Relaxed surfaces of Hf2ON2 (P1)

Miller indices refer to the conventional cell with roughly a = 8.7 Å, b = 8.7 Å, c = 8.7 Å, alpha = 109.3°, beta = 109.5°, gamma = 109.4°. A slab's termination, or an adsorbate's site, needn't be the most stable one. Unless it was free, the lattice is the bulk crystal's, which may come from another functional.

A (11-3) slab (64 Hf, 64 N and 32 O atoms), relaxed in r2SCAN+rVV10 with the first 74 atoms held:
160
Lattice="14.1522 0 0 -7.0364 12.306 0 0 0 25.7729" pbc="T T F"
O 5.328 9.642 10.625
N 2.37 3.302 10.661
N -1.565 9.041 10.706
N 5.286 3.223 10.798
O -3.09 6.588 10.796
O 4.002 12.131 10.777
O 3.64 0.331 10.949
N -6.83 12.231 10.917
N -4.775 9.412 10.951
Hf 0.512 4.386 11.178
Hf 0.314 10.125 11.19
Hf 7.394 10.128 11.239
Hf -3.008 10.483 11.194
Hf 5.627 1.245 11.335
Hf 1.758 1.346 11.269
Hf 5.322 7.419 11.268
Hf 12.701 1.206 11.447
Hf 2.106 7.314 11.351
Hf 9.073 7.402 11.452
Hf 3.851 4.535 11.57
Hf 10.933 4.451 11.599
Hf -1.224 7.181 11.617
Hf 3.526 10.225 11.618
Hf 9.323 1.019 11.688
Hf 7.089 4.09 11.68
N 7.499 1.97 11.89
N 10.937 2.413 11.909
O 8.928 5.194 11.886
N 7.187 8.075 12.03
N 0.097 2.485 12.084
O -1.162 11.458 12.057
N -1.284 5.004 12.179
N 5.67 5.595 12.197
N 1.753 11.306 12.193
N 3.766 8.242 12.435
O 2.005 5.408 12.46
O 0.487 8.35 12.481
N 2.116 0.995 13.294
N -3.412 10.379 13.291
N 7.461 10.548 13.333
O 5.299 1.426 13.521
N 12.558 0.824 13.602
N 9.456 7.392 13.556
O 3.973 3.915 13.673
N -1.78 7.312 13.694
O 3.996 10.677 13.692
N 9.347 1.195 13.847
N 7.293 4.014 13.812
O 10.727 4.421 13.845
Hf 0.284 1.908 14.086
Hf 7.364 1.912 14.135
Hf 11.115 2.266 14.09
Hf 7.598 8.475 14.073
Hf -1.439 5.335 14.231
Hf 8.844 5.435 14.165
Hf -4.96 11.403 14.247
Hf -1.744 11.508 14.163
Hf 5.635 5.295 14.342
Hf 2.007 11.491 14.347
Hf 3.496 2.009 14.514
Hf 3.867 8.541 14.495
Hf -3.215 8.625 14.465
Hf 5.862 11.27 14.512
Hf 2.257 5.108 14.584
Hf 0.023 8.179 14.576
N 0.433 6.059 14.786
N 3.871 6.503 14.805
O 1.862 9.283 14.781
N 0.121 12.164 14.926
O -1.192 3.241 14.953
N 7.183 6.575 14.979
N 1.723 3.089 15.088
N 5.802 9.094 15.075
N -1.396 9.684 15.093
N 10.839 2.268 7.489
N 9.062 5.214 7.511
N 7.401 2.234 7.616
N 2.281 11.5 7.822
N 5.492 5.059 7.914
O -1.657 5.491 7.88
N 0.232 8.179 7.94
O 3.882 2.387 8.005
N 2.233 5.368 7.953
O 3.754 8.484 7.975
N 5.356 11.399 8.001
O -3.067 8.096 8.085
Hf 9.156 3.237 8.183
Hf 0.285 6.107 8.388
Hf 3.997 6.379 8.358
Hf 1.795 9.563 8.372
Hf 7.727 0.374 8.479
Hf 10.911 0.442 8.507
Hf -1.885 3.386 8.484
Hf 7.381 5.872 8.481
Hf 5.787 3.082 8.59
Hf 2.095 3.418 8.635
Hf 10.566 6.124 8.605
Hf 5.526 9.521 8.591
Hf -1.407 9.265 8.654
Hf 14.084 0.013 8.864
Hf 3.853 0.444 8.874
O 1.752 1.099 8.895
Hf -4.759 9.175 8.89
N 7.553 10.101 8.929
N -3.168 10.698 8.919
N 0.16 3.935 9.152
O 5.921 7.411 9.225
N 0.085 10.677 9.224
N 5.762 0.851 9.335
N 12.751 1.515 9.352
N 8.789 7.22 9.357
N 10.736 4.165 9.549
O 9.122 1.339 9.586
O 7.558 4.231 9.613
N 3.641 6.286 10.391
N 0.381 6.463 10.436
N 2.162 9.193 10.394
N 3.724 0.006 15.335
O 0.468 0.149 15.381
O -5.077 9.513 15.364
N 10.727 2.224 16.181
N 7.45 2.321 16.179
N 9.16 5.056 16.168
O -1.758 5.548 16.34
N 5.439 4.898 16.44
N 2.432 11.436 16.4
O 3.924 2.507 16.519
O -3.054 8.022 16.487
N 5.306 11.37 16.544
N 2.355 5.287 16.804
N 0.178 8.01 16.765
Hf 0.274 5.917 16.873
Hf 4.12 6.366 16.851
O 3.599 8.57 16.883
Hf 1.733 9.596 16.925
Hf 7.528 0.241 17.091
Hf 1.876 3.182 17.125
Hf 7.372 6.022 17.085
Hf 5.755 9.38 17.084
Hf -1.46 9.498 17.144
Hf 10.898 0.538 17.247
Hf -1.764 3.288 17.226
Hf 5.951 2.973 17.278
Hf 10.498 6.049 17.278
Hf 3.837 0.256 17.391
Hf 9.178 3.212 17.365
Hf -4.857 9.23 17.416
Hf 7.097 12.298 17.395
O 1.87 1.098 17.715
N 0.147 3.996 17.701
O 5.818 7.358 17.679
N 7.513 10.249 17.772
N -3.228 10.515 17.792
N 0.137 10.577 17.753
N 5.678 0.975 17.897
N 8.886 7.251 17.894
N 12.712 1.348 17.981
O 9.112 1.219 18.147
O 7.412 4.166 18.178
N 10.805 4.226 18.201

A (111) slab (64 Hf, 64 N and 32 O atoms), relaxed in r2SCAN+rVV10 with the first 74 atoms held:
160
Lattice="14.1522 0 0 -7.0769 12.2711 0 0 0 25.7912" pbc="T T F"
N 12.382 1.14 10.7
N 2.3 7.119 10.684
N 9.221 7.707 10.677
N 9.465 1.244 10.82
N 3.663 4.591 10.824
O -3.407 10.14 10.825
O 11.071 4.115 10.973
N 0.384 4.496 10.97
O -1.749 7.351 11.008
Hf 0.032 0.021 11.227
Hf -3.551 6.221 11.231
Hf 2.276 9.215 11.23
Hf -1.215 3.144 11.262
Hf 0.317 6.611 11.265
Hf 7.389 6.659 11.277
Hf 9.082 3.227 11.525
Hf 2.115 3.351 11.475
Hf 5.654 9.381 11.486
Hf 5.331 3.395 11.601
Hf 4.068 6.536 11.614
Hf -1.42 9.474 11.56
Hf -3.201 12.249 11.595
Hf 7.607 0.398 11.673
Hf -5.29 9.503 11.676
Hf 3.869 12.249 11.684
N -1.266 11.519 11.926
N 3.775 2.021 11.993
N 7.196 2.459 11.969
O 0.496 1.942 12.08
N 8.828 5.322 12.061
N 0.451 8.71 12.06
O 5.913 5.4 12.25
O 2.024 11.121 12.213
O -5.206 11.734 12.201
N 7.202 8.358 12.483
N 3.89 8.546 12.473
N 5.689 11.308 12.477
N -1.555 3.39 13.318
O -3.075 6.386 13.308
N 0.245 6.221 13.355
N 9.386 3.036 13.588
N 2.155 3.624 13.581
N -1.761 9.328 13.604
N 10.749 0.507 13.728
O 3.679 6.056 13.729
N -4.678 9.431 13.724
O 4.005 0.031 13.877
N 7.471 0.412 13.874
O 5.337 3.267 13.912
Hf 3.535 2.138 14.135
Hf 9.362 5.132 14.134
Hf 0.042 8.209 14.131
Hf 7.403 2.528 14.169
Hf 0.323 2.575 14.181
Hf -1.206 11.332 14.166
Hf -1.412 5.298 14.39
Hf -5.061 11.415 14.429
Hf 2.125 11.538 14.379
Hf 11.154 2.452 14.518
Hf 5.666 5.39 14.464
Hf 3.885 8.166 14.499
Hf 5.34 11.583 14.505
Hf 1.796 5.419 14.58
Hf -3.197 8.166 14.588
Hf 7.616 8.585 14.577
N 5.821 7.436 14.829
N 3.784 10.209 14.897
N 7.205 10.646 14.873
N 1.762 1.238 14.965
N 7.538 4.627 14.964
O 0.505 10.13 14.984
O 9.11 7.037 15.117
O 1.881 7.65 15.105
O 12.999 1.316 15.154
O 3.849 2.233 7.631
N 7.317 2.236 7.596
N -1.466 11.493 7.564
N 5.413 5.274 7.85
N -4.885 11.283 7.803
N 2.152 11.685 7.824
O 3.978 8.274 7.952
N -3.365 8.571 8.017
N 7.388 8.552 7.99
O 10.782 2.038 8.078
N 2.3 5.327 8.053
O 5.376 11.39 8.058
Hf 5.652 1.191 8.342
Hf 5.787 7.233 8.387
Hf 3.51 10.322 8.405
Hf 7.406 10.644 8.395
Hf 2.398 0.971 8.475
Hf 6.992 4.054 8.493
Hf -3.04 10.592 8.531
Hf 0.285 10.855 8.48
Hf 8.859 1.302 8.64
Hf 3.868 4.096 8.645
Hf 9.136 7.556 8.605
Hf 12.638 1.175 8.713
Hf 2.108 7.265 8.659
N -1.198 3.333 8.942
Hf 10.944 3.958 8.903
Hf 0.578 4.505 8.89
Hf -1.82 7.545 8.897
N -3.331 6.012 9.037
N 0.056 6.607 8.982
N 0.403 0.552 9.197
O 7.604 6.054 9.249
N 1.767 9.368 9.209
O 1.932 2.911 9.394
O 8.953 3.603 9.39
O -1.137 9.455 9.437
N 7.193 0.234 9.592
N 3.901 0.313 9.591
N 5.655 3.1 9.611
N 5.498 7.497 10.415
N 7.31 10.296 10.448
O 4.002 10.488 10.411
N 0.127 4.276 15.402
N 10.991 4.471 15.383
N -1.372 7.209 15.382
N 7.257 2.155 16.248
O 4.017 2.28 16.175
N -1.481 11.633 16.216
N -4.775 11.191 16.448
N 2.175 11.832 16.444
N 5.278 5.271 16.464
O 10.808 1.923 16.607
N 2.432 5.405 16.606
N -3.451 8.668 16.603
Hf 5.927 7.217 16.921
O 4.123 8.164 16.938
N 7.484 8.674 16.882
Hf 7.426 10.779 16.947
Hf 3.47 10.322 16.95
O 5.256 11.434 16.957
Hf 7.092 4.136 17.146
Hf 2.275 1.023 17.172
Hf 12.841 1.383 17.232
Hf 9.258 7.283 17.156
Hf 1.867 7.383 17.201
Hf 0.333 10.771 17.223
Hf 8.748 1.41 17.328
Hf 3.893 3.91 17.324
Hf -2.882 10.715 17.316
Hf 10.952 4.15 17.405
Hf 0.523 4.451 17.417
Hf -1.687 7.492 17.398
Hf 5.648 1.216 17.578
O 7.581 6.114 17.712
N 1.82 9.369 17.73
N 0.39 0.474 17.787
N -1.281 3.345 17.817
N 0.155 6.487 17.835
O 2.029 3.07 17.911
O 9.045 3.474 17.906
N -3.283 6.175 17.865
O -1.239 9.469 17.951
N 3.893 0.263 18.234
N 7.355 0.271 18.309
N 5.582 3.239 18.254

A (-311) slab (64 Hf, 64 N and 32 O atoms), relaxed in r2SCAN+rVV10 with the first 74 atoms held:
160
Lattice="14.1655 0 0 7.0746 12.3297 0 0 0 25.7452" pbc="T T F"
N 12.527 0.387 10.684
N 5.602 0.921 10.682
O 12.752 6.86 10.741
O 15.587 6.959 10.656
N 6.933 3.508 10.805
N 6.93 10.185 10.801
O 1.524 0.742 10.909
N 14.345 3.99 10.921
N 3.622 3.557 10.961
Hf 3.611 1.426 11.218
Hf 10.697 1.481 11.197
Hf 16.221 4.923 11.204
Hf 17.483 8.025 11.212
Hf 12.633 11.107 11.218
Hf 13.913 1.915 11.27
Hf 5.281 4.774 11.408
Hf 8.91 10.933 11.356
Hf 15.981 10.854 11.388
Hf 12.403 4.773 11.52
Hf 19.274 10.873 11.546
Hf 7.345 1.652 11.64
Hf 8.658 4.626 11.581
Hf 10.861 7.753 11.684
Hf 7.15 8.217 11.66
Hf 14.154 8.219 11.652
N 10.493 5.658 11.905
O 7.054 6.095 11.89
N 9.127 8.891 11.901
N 12.085 2.773 12.053
N 3.7 6.145 12.064
N 10.767 11.719 12.06
N 9.214 2.669 12.178
O 5.09 8.676 12.181
N 12.331 9.223 12.161
N 16.025 9.051 12.42
O 17.55 12.012 12.449
O 14.306 11.824 12.47
N 14.387 1.747 13.275
N 3.513 1.902 13.309
O 15.868 4.647 13.327
O 8.499 11.069 13.543
N 5.439 4.497 13.572
N 12.68 5.031 13.57
O 19.829 10.97 13.628
N 6.933 1.966 13.688
N 14.01 7.618 13.693
O 8.602 4.852 13.796
N 10.699 7.667 13.849
N 7.257 8.1 13.809
Hf 12.636 2.887 14.106
Hf 10.689 5.536 14.105
Hf 3.609 5.591 14.085
Hf 9.133 9.033 14.091
Hf 10.395 12.135 14.099
Hf 8.913 2.713 14.243
Hf 6.825 6.025 14.157
Hf 1.818 2.634 14.275
Hf 12.359 8.884 14.295
Hf 5.112 2.653 14.434
Hf 5.315 8.883 14.408
Hf 14.157 -0.001 14.54
Hf 14.423 5.763 14.528
Hf 15.735 8.736 14.469
Hf 14.228 12.327 14.548
Hf 17.939 11.863 14.571
N 9.13 0.671 14.789
N 17.571 9.768 14.792
O 14.132 10.205 14.777
N 10.77 3.5 14.947
N 4.997 6.884 14.941
N 12.334 1.004 15.049
N 10.778 10.256 14.951
O 5.093 0.457 15.069
N 16.292 6.779 15.065
N 10.584 5.842 7.533
N 7.15 5.93 7.536
O 8.876 8.833 7.669
N 12.447 8.698 7.811
O 8.641 2.807 7.859
N 5.498 9.099 7.898
N 14.077 6.056 8.023
O 15.749 8.94 7.952
N 17.703 11.811 8.006
N 6.943 11.851 7.996
N 14.333 12.153 7.996
O 5.646 2.717 8.069
Hf 8.867 6.767 8.244
Hf 9.07 0.804 8.385
Hf 17.768 9.68 8.391
Hf 13.91 10.114 8.386
Hf 10.281 4.014 8.478
Hf 12.21 6.747 8.502
Hf 5.69 7.074 8.485
Hf 10.683 9.528 8.507
Hf 12.32 0.531 8.615
Hf 15.838 6.932 8.617
Hf 7.285 9.927 8.624
Hf 5.448 0.706 8.67
Hf 7.047 4.136 8.664
Hf 1.522 0.482 8.837
N 3.361 1.502 8.915
O 14.107 2.08 8.925
Hf 3.843 3.623 8.896
Hf 14.224 4.165 8.869
N 16.276 4.777 8.97
N 10.85 2.03 9.204
N 17.798 7.574 9.207
N 12.07 11.002 9.208
N 5.222 5.142 9.335
N 9.236 10.938 9.329
O 12.169 4.544 9.366
N 8.902 5.005 9.543
O 7.24 7.699 9.627
O 10.491 7.852 9.593
O 8.793 0.53 10.437
N 14.406 9.955 10.385
N 17.677 10.127 10.42
N 1.874 0.844 15.322
O 3.369 3.792 15.344
O 14.309 3.596 15.361
N 7.314 5.904 16.147
N 10.521 5.997 16.182
O 8.79 8.773 16.154
O 5.684 2.698 16.442
O 8.478 2.836 16.364
N 12.554 8.601 16.414
N 5.581 9.209 16.413
N 14.009 6.097 16.539
N 6.889 11.746 16.552
N 14.371 12.281 16.738
O 15.584 9.002 16.803
N 17.809 11.712 16.803
Hf 9.205 0.86 16.886
Hf 17.781 9.598 16.867
Hf 13.832 10.138 16.881
Hf 5.176 0.623 17.145
Hf 12.378 0.805 17.078
Hf 10.376 3.9 17.093
Hf 16.071 6.74 17.102
Hf 5.492 7.004 17.114
Hf 10.69 9.75 17.091
Hf 7.075 4.238 17.238
Hf 12.041 6.707 17.228
Hf 14.178 4.087 17.341
Hf 7.48 9.792 17.268
Hf 1.603 0.537 17.35
Hf 3.718 3.688 17.391
Hf 8.864 6.743 17.393
N 10.794 1.977 17.694
O 14.129 1.964 17.705
N 16.094 4.713 17.745
N 17.782 7.672 17.715
N 12.16 11.032 17.741
N 3.449 1.622 17.755
O 12.243 4.658 17.922
N 5.242 4.996 17.862
N 9.109 10.923 17.888
O 7.204 7.887 18.135
O 10.553 7.877 18.137
N 8.814 4.877 18.174

A (111) slab (96 Hf, 96 N and 48 O atoms), relaxed in r2SCAN+rVV10 with the first 80 atoms held:
240
Lattice="14.1522 0 0 -7.0769 12.2711 0 0 0 31.5992" pbc="T T F"
N -1.555 3.39 13.318
O -3.075 6.386 13.308
N 0.245 6.221 13.355
N 9.386 3.036 13.588
N 2.155 3.624 13.581
N -1.761 9.328 13.604
N 10.749 0.507 13.728
O 3.679 6.056 13.729
N -4.678 9.431 13.724
O 4.005 0.031 13.877
N 7.471 0.412 13.874
O 5.337 3.267 13.912
Hf 3.535 2.138 14.135
Hf 9.362 5.132 14.134
Hf 0.042 8.209 14.131
Hf 7.403 2.528 14.169
Hf 0.323 2.575 14.181
Hf -1.206 11.332 14.166
Hf -1.412 5.298 14.39
Hf -5.061 11.415 14.429
Hf 2.125 11.538 14.379
Hf 11.154 2.452 14.518
Hf 5.666 5.39 14.464
Hf 3.885 8.166 14.499
Hf 5.34 11.583 14.505
Hf 1.796 5.419 14.58
Hf -3.197 8.166 14.588
Hf 7.616 8.585 14.577
N 5.821 7.436 14.829
N 3.784 10.209 14.897
N 7.205 10.646 14.873
N 1.762 1.238 14.965
N 7.538 4.627 14.964
O 0.505 10.13 14.984
O 9.11 7.037 15.117
O 1.881 7.65 15.105
O 12.999 1.316 15.154
N 0.136 4.274 15.387
N 10.976 4.463 15.377
N -1.377 7.224 15.381
O 4.012 2.302 16.212
N -1.546 11.577 16.222
N 7.332 2.138 16.259
N 5.325 5.244 16.508
N -4.757 11.223 16.492
N 2.164 11.811 16.485
O 10.765 1.973 16.633
N 2.408 5.348 16.628
N -3.394 8.695 16.632
O 4.015 8.219 16.781
N 7.48 8.6 16.778
O 5.347 11.455 16.816
Hf 2.296 1.048 17.038
Hf 7.128 4.125 17.035
Hf 3.544 10.325 17.039
Hf 5.881 7.248 17.07
Hf 7.413 10.715 17.073
Hf 0.333 10.763 17.085
Hf 5.674 1.214 17.294
Hf 2.025 7.331 17.333
Hf 9.211 7.455 17.282
Hf 12.752 1.307 17.368
Hf 10.972 4.082 17.403
Hf -1.726 7.499 17.409
Hf -2.989 10.64 17.422
Hf 8.883 1.335 17.484
Hf 3.889 4.082 17.492
Hf 0.55 4.502 17.481
N -1.245 3.352 17.733
N -3.282 6.126 17.801
N 0.139 6.563 17.777
N 0.472 0.543 17.868
O 7.592 6.046 17.888
N 1.772 9.426 17.869
O 2.044 2.954 18.021
O 8.967 3.567 18.009
O -1.144 9.504 18.057
N 7.222 0.191 18.291
N 3.91 0.379 18.281
N 5.709 3.141 18.285
N -1.452 11.494 7.528
O 3.861 2.225 7.62
N 7.323 2.227 7.578
N 5.424 5.263 7.833
N -4.878 11.286 7.778
N 2.152 11.683 7.819
O 3.981 8.283 7.954
N 7.384 8.545 7.984
N -3.365 8.572 8.015
O 10.782 2.021 8.097
N 2.317 5.331 8.06
O 5.386 11.382 8.059
Hf 5.658 1.188 8.314
Hf 5.785 7.234 8.378
Hf 3.521 10.323 8.41
Hf 7.407 10.634 8.387
Hf 2.4 0.961 8.463
Hf 7.004 4.05 8.477
Hf -3.026 10.588 8.475
Hf 0.294 10.846 8.464
Hf 8.866 1.302 8.619
Hf 3.874 4.098 8.613
Hf 9.142 7.55 8.602
Hf 12.649 1.187 8.716
Hf 2.104 7.266 8.669
N -1.159 3.323 8.887
Hf 10.982 3.943 8.924
Hf 0.571 4.532 8.898
Hf -1.838 7.522 8.915
N -3.358 5.993 9.016
N 0.053 6.633 8.952
N 0.422 0.557 9.19
O 7.611 6.039 9.236
N 1.757 9.37 9.208
O 1.959 2.909 9.395
O 8.947 3.58 9.392
O -1.156 9.48 9.438
N 7.192 0.232 9.583
N 3.911 0.283 9.582
N 5.664 3.091 9.604
N 5.499 7.474 10.403
N 7.333 10.3 10.434
O 3.979 10.501 10.408
N 12.367 1.162 10.698
N 2.284 7.089 10.694
N 9.244 7.714 10.67
N 9.469 1.246 10.845
N 3.678 4.596 10.829
O 11.131 4.056 10.95
O -3.403 10.115 10.91
N 0.393 4.548 10.956
O -1.802 7.332 10.988
Hf 0.06 0.019 11.2
Hf 10.542 6.192 11.234
Hf 2.255 9.22 11.227
Hf -1.131 3.113 11.302
Hf 7.377 6.645 11.251
Hf 0.311 6.663 11.286
Hf 2.188 3.346 11.439
Hf 9.035 3.177 11.509
Hf 5.659 9.38 11.51
Hf -1.444 9.538 11.545
Hf 7.611 0.413 11.634
Hf 5.315 3.386 11.577
Hf 4.078 6.504 11.613
Hf -3.187 12.224 11.574
Hf -5.265 9.521 11.679
Hf 3.833 12.259 11.689
N -1.257 11.529 11.944
N 3.767 2.013 11.994
N 7.188 2.454 11.988
O 0.481 1.952 12.098
N 8.84 5.325 12.068
N 0.439 8.692 12.071
O 2.023 11.112 12.224
O -5.217 11.74 12.209
O 5.928 5.409 12.255
N 7.202 8.362 12.479
N 3.898 8.542 12.471
N 5.693 11.312 12.472
N 5.544 7.483 19.147
O 4.016 10.483 19.132
N 7.35 10.327 19.177
N 12.4 1.164 19.417
N 2.338 7.131 19.404
N 9.256 7.734 19.396
N 9.467 1.265 19.533
N 3.705 4.599 19.54
O -3.371 10.187 19.531
O 11.099 4.12 19.69
N 0.42 4.531 19.674
O -1.723 7.375 19.71
Hf 0.04 0.07 19.93
Hf -3.529 6.212 19.946
Hf 2.302 9.201 19.934
Hf -1.149 3.169 20.004
Hf 0.332 6.641 19.989
Hf 7.459 6.682 19.975
Hf 2.079 3.372 20.197
Hf 5.679 9.408 20.184
Hf 9.164 3.31 20.256
Hf 5.309 3.415 20.274
Hf -1.359 9.415 20.258
Hf -3.156 12.225 20.274
Hf 10.987 0.02 20.422
Hf 7.678 0.473 20.357
Hf 4.085 6.554 20.359
Hf -5.242 9.521 20.41
O 0.547 1.954 20.708
N 3.795 1.986 20.716
N 7.197 2.526 20.721
N -1.181 11.543 20.673
N 8.852 5.35 20.76
N 0.491 8.725 20.751
O -5.178 11.77 20.938
O 5.97 5.406 21
O 2.025 11.135 20.951
N 7.241 8.38 21.211
N 3.923 8.567 21.204
N 5.717 11.332 21.195
N -1.436 3.457 22.031
O -3.028 6.379 21.971
N 0.202 6.254 22.054
N 2.169 3.655 22.249
N 9.416 3.045 22.259
N -1.763 9.345 22.256
N 10.725 0.521 22.419
O 3.743 6.011 22.43
N -4.606 9.509 22.426
N 7.521 0.526 22.738
Hf -1.112 11.329 22.712
Hf 3.501 2.129 22.751
Hf 7.43 2.621 22.758
O 5.249 3.268 22.84
O -2.929 12.249 22.782
Hf 9.375 5.129 23.008
Hf 0.036 8.238 22.97
Hf 2.188 11.405 22.968
Hf -5.177 11.489 23.015
Hf 11.296 2.549 23.137
Hf 0.364 2.612 23.092
Hf 1.701 5.512 23.142
Hf 5.784 5.475 23.052
Hf -3.157 8.016 23.129
Hf 3.898 8.266 23.227
Hf 7.612 8.552 23.224
Hf 5.412 11.596 23.216
Hf -1.402 5.326 23.408
O 0.535 10.204 23.504
N 1.838 1.204 23.554
N 7.499 4.587 23.609
N 5.811 7.45 23.629
N 7.252 10.59 23.638
O 9.132 7.172 23.712
O 1.989 7.572 23.721
N 3.817 10.29 23.68
O 12.931 1.31 23.782
N 0.307 4.383 24.147
N 11.002 4.373 24.056
N -1.469 7.338 24.074

A (11-3) slab (96 Hf, 96 N and 48 O atoms), relaxed in r2SCAN+rVV10 with the first 80 atoms held:
240
Lattice="14.1522 0 0 -7.0364 12.306 0 0 0 31.5644" pbc="T T F"
N 2.116 0.995 13.294
N -3.412 10.379 13.291
N 7.461 10.548 13.333
O 5.299 1.426 13.521
N 12.558 0.824 13.602
N 9.456 7.392 13.556
O 3.973 3.915 13.673
N -1.78 7.312 13.694
O 3.996 10.677 13.692
N 9.347 1.195 13.847
N 7.293 4.014 13.812
O 10.727 4.421 13.845
Hf 0.284 1.908 14.086
Hf 7.364 1.912 14.135
Hf 11.115 2.266 14.09
Hf 7.598 8.475 14.073
Hf -1.439 5.335 14.231
Hf 8.844 5.435 14.165
Hf -4.96 11.403 14.247
Hf -1.744 11.508 14.163
Hf 5.635 5.295 14.342
Hf 2.007 11.491 14.347
Hf 3.496 2.009 14.514
Hf 3.867 8.541 14.495
Hf -3.215 8.625 14.465
Hf 5.862 11.27 14.512
Hf 2.257 5.108 14.584
Hf 0.023 8.179 14.576
N 0.433 6.059 14.786
N 3.871 6.503 14.805
O 1.862 9.283 14.781
N 0.121 12.164 14.926
O -1.192 3.241 14.953
N 7.183 6.575 14.979
N 1.723 3.089 15.088
N 5.802 9.094 15.075
N -1.396 9.684 15.093
N 3.736 0.025 15.331
O 0.457 0.133 15.377
O -5.061 9.497 15.356
N 10.71 2.163 16.187
N 7.432 2.332 16.229
N 9.202 5.085 16.19
O -1.767 5.515 16.417
N 5.492 4.914 16.498
N 2.39 11.481 16.452
O 3.967 2.461 16.587
O -3.093 8.004 16.568
N 5.306 11.402 16.589
N 2.282 5.285 16.743
N 0.227 8.103 16.708
O 3.661 8.51 16.74
Hf 7.568 0.259 16.969
Hf 0.298 6.001 17.03
Hf 7.371 5.997 16.981
Hf 4.049 6.356 16.986
Hf 9.163 3.186 17.143
Hf -1.774 3.291 17.059
Hf 5.647 9.424 17.127
Hf 1.778 9.524 17.061
Hf 1.977 3.275 17.243
Hf -1.431 9.385 17.238
Hf 3.837 0.324 17.391
Hf 10.907 0.408 17.361
Hf 5.832 3.054 17.408
Hf 10.582 6.098 17.41
Hf -4.809 9.198 17.48
Hf 7.109 12.268 17.472
O 1.832 1.067 17.677
N 7.519 10.148 17.682
N -3.195 10.592 17.701
N 0.091 3.947 17.821
O 5.894 7.331 17.849
N 0.117 10.664 17.875
N 5.772 0.877 17.971
N 12.727 1.468 17.988
N 8.81 7.179 17.984
N 10.822 4.114 18.226
O 9.062 1.28 18.252
O 7.543 4.222 18.273
N 10.833 2.282 7.451
N 9.055 5.217 7.49
N 7.402 2.236 7.615
N 2.271 11.509 7.804
N 5.493 5.057 7.925
O -1.664 5.492 7.872
N 0.239 8.186 7.932
O 3.89 2.388 7.998
N 2.23 5.37 7.951
O 3.75 8.485 7.985
N 5.349 11.402 7.992
O -3.064 8.088 8.082
Hf 9.147 3.244 8.159
Hf 10.907 0.455 8.44
Hf 0.289 6.117 8.378
Hf 3.988 6.38 8.365
Hf 1.797 9.561 8.364
Hf 7.722 0.372 8.482
Hf -1.888 3.392 8.467
Hf 7.374 5.876 8.479
Hf 5.779 3.076 8.583
Hf 2.095 3.405 8.623
Hf 10.555 6.128 8.57
Hf 5.531 9.525 8.601
Hf -1.415 9.27 8.657
Hf 3.835 0.45 8.887
O 1.72 1.108 8.852
Hf -4.738 9.191 8.896
N 7.565 10.098 8.911
N -3.146 10.707 8.884
Hf 7.046 12.302 8.87
N 0.146 3.916 9.126
O 5.941 7.418 9.219
N 0.083 10.687 9.216
N 12.708 1.516 9.348
N 5.764 0.862 9.352
N 8.803 7.204 9.36
N 10.727 4.175 9.542
O 9.145 1.329 9.588
O 7.571 4.233 9.619
N 3.657 6.289 10.393
N 0.374 6.453 10.422
N 2.154 9.209 10.39
N 2.389 3.305 10.633
O 5.338 9.686 10.617
N -1.58 9.029 10.699
N 5.282 3.223 10.805
O -3.095 6.599 10.85
O 3.578 0.342 10.912
N -4.727 9.423 10.934
O 4.021 12.126 10.876
N -6.861 12.194 10.906
Hf 0.488 4.377 11.133
Hf 0.326 10.131 11.167
Hf -2.973 10.513 11.214
Hf 5.663 1.284 11.348
Hf 1.676 1.368 11.287
Hf 5.349 7.409 11.262
Hf 7.421 10.097 11.252
Hf 12.617 1.208 11.42
Hf 2.111 7.325 11.374
Hf 9.099 7.345 11.445
Hf 3.883 4.539 11.578
Hf 10.906 4.473 11.573
Hf -1.243 7.142 11.624
Hf 3.499 10.26 11.629
Hf 9.355 1.028 11.679
Hf 7.087 4.068 11.668
N 7.511 1.97 11.893
N 10.934 2.432 11.923
O 8.914 5.206 11.901
N 7.198 8.093 12.032
N 0.1 2.479 12.087
O -1.188 11.451 12.068
N -1.284 5.001 12.168
N 5.676 5.597 12.193
N 1.736 11.307 12.193
O 2.009 5.401 12.449
N 3.778 8.246 12.427
O 0.485 8.331 12.474
N 3.653 6.25 19.093
N 0.372 6.418 19.131
N 2.138 9.181 19.096
N 2.37 3.267 19.345
O 5.303 9.604 19.313
N -1.579 9 19.389
N 5.302 3.175 19.484
O -3.102 6.532 19.467
O 3.962 12.105 19.457
O 3.632 0.303 19.625
N -4.781 9.387 19.638
N -6.84 12.195 19.594
Hf 0.515 4.321 19.864
Hf 0.264 10.092 19.869
Hf 7.398 10.079 19.947
Hf -3.011 10.469 19.91
Hf 5.58 1.143 20.03
Hf 1.729 1.301 19.981
Hf 2.104 7.28 20.017
Hf 5.33 7.41 19.953
Hf 12.761 1.155 20.152
Hf 10.915 4.483 20.25
Hf 9.035 7.416 20.155
Hf 3.842 4.466 20.263
Hf -1.247 7.151 20.308
Hf 3.546 10.177 20.338
Hf 9.375 0.965 20.359
Hf 7.046 4.004 20.369
N 7.518 1.868 20.588
N 10.929 2.44 20.621
O 8.874 5.133 20.611
N 7.168 8.042 20.713
O -1.15 11.424 20.681
N 0.09 2.453 20.762
N -1.301 4.951 20.866
N 5.707 5.563 20.883
N 1.719 11.289 20.888
N 3.763 8.189 21.142
O 1.982 5.362 21.159
O 0.465 8.336 21.175
N 2.067 0.923 21.965
N -3.392 10.417 21.977
N 7.473 10.508 21.973
O 5.284 1.382 22.132
N 12.513 0.777 22.231
N 9.48 7.319 22.188
O 4.013 3.875 22.276
N -1.801 7.249 22.331
O 3.955 10.698 22.325
N 9.439 1.149 22.619
Hf 11.175 2.267 22.633
N 7.218 3.859 22.579
Hf 7.356 1.769 22.651
Hf 8.781 5.451 22.71
O 10.658 4.476 22.751
Hf 0.277 1.899 22.902
Hf -1.356 5.255 22.872
Hf 5.607 5.36 22.926
Hf 7.544 8.415 22.909
Hf 1.901 11.361 22.912
Hf -3.232 8.713 23.042
Hf 3.409 1.92 23.083
Hf 5.969 11.159 23.081
Hf -1.745 11.469 23.069
Hf 2.195 5.106 23.205
Hf 0.006 8.17 23.185
Hf 3.857 8.421 23.196
Hf -4.957 11.392 23.177
O -1.255 3.236 23.464
N 7.193 6.452 23.543
O 1.896 9.262 23.506
N 0.165 12.162 23.497
N 0.413 6.126 23.56
N 3.827 6.377 23.583
N 1.798 3.119 23.694
N 5.703 9.161 23.701
N -1.43 9.519 23.791
O -5.021 9.402 23.944
O 0.323 0.044 23.985
N 3.7 0.096 24.022
